Relaxed point defects in NaNbO3 (P212121)

Each is one defect in a periodic cell, named by the atoms that it adds and removes. Nearby atoms may have rearranged, and its site needn't be the most stable one. Unless it was free, the lattice is the bulk crystal's, which may come from another functional.

F in place of one O atom (FNa16Nb16O47, charge +1), loosely relaxed in r2SCAN:
80
Lattice="0 0 10.9342 -5.5292 -7.8061 5.4671 5.5292 -7.8061 5.4671" pbc="T T T"
Na -0.216 -1.976 1.402
O -1.617 -3.573 2.995
Na -2.563 -5.848 4.13
Nb -0.038 -3.826 4.055
Na 2.955 -5.845 4.186
O 0.111 -1.946 4.53
O -3.914 -7.43 5.243
O 1.627 -4.217 5.233
O -1.191 -7.46 5.679
O 4.351 -7.483 5.669
O -1.135 -4.265 5.743
Na 0.188 -5.881 6.807
Nb 2.761 -3.981 6.767
Na -0.124 -9.794 6.864
Nb -2.743 -7.992 6.858
Nb 2.759 -7.879 6.886
Na -0.117 -1.919 6.858
F -2.876 -5.868 7.334
O 2.662 -5.858 7.26
O -4.378 -8.109 7.921
O 1.129 -8.115 7.945
O 1.179 -11.403 7.999
O 1.17 -3.581 7.993
O -1.621 -11.353 8.437
O -1.625 -8.129 8.395
O 3.924 -8.122 8.416
O -1.637 -3.578 8.433
O -0.131 -5.842 9.133
Na 2.55 -9.712 9.443
Nb -0.045 -11.638 9.501
Nb -0.053 -3.827 9.493
Na -2.954 -9.771 9.562
Nb 0.041 -7.728 9.636
Na -2.592 -5.858 9.592
Na 2.95 -5.866 9.563
O 0.112 -9.748 9.992
O 0.128 -1.945 10.002
O 1.617 -12.085 10.72
O -3.924 -7.478 10.693
O 1.612 -7.456 10.7
O 1.63 -4.263 10.709
O -1.179 -7.489 11.139
O -1.117 -12.009 11.203
O 4.351 -7.49 11.152
O -1.11 -4.193 11.204
O 2.856 -9.746 11.761
O -2.677 -9.761 11.881
Nb 2.754 -11.57 12.165
Nb -2.762 -3.984 12.234
Nb 2.746 -3.983 12.223
Na 0.19 -13.649 12.268
Na -0.216 -9.774 12.335
Na 0.127 -5.857 12.272
Nb -2.765 -7.878 12.359
Nb 2.783 -7.773 12.405
O -2.843 -5.859 12.738
O 2.658 -5.875 12.803
O 1.187 -11.438 13.442
O 1.139 -8.163 13.403
O -4.399 -8.099 13.416
O 1.175 -3.587 13.444
O -1.611 -11.383 13.92
O 3.92 -8.189 13.879
O -1.609 -8.135 13.894
O -0.107 -13.656 14.601
O -0.092 -5.851 14.592
Na -2.975 -9.783 14.932
Nb -0.035 -11.637 14.987
Na 2.564 -9.763 15.028
Nb 0.024 -15.536 15.075
Nb 0.023 -7.731 15.071
O 0.105 -9.758 15.471
O 1.632 -12.031 16.169
O 1.606 -7.484 16.156
O -1.125 -12.058 16.676
O -2.652 -9.796 17.26
O 2.854 -9.763 17.348
Na 0.214 -13.683 17.74
O -0.15 -13.657 20.058
Nb 0.041 -15.532 20.572
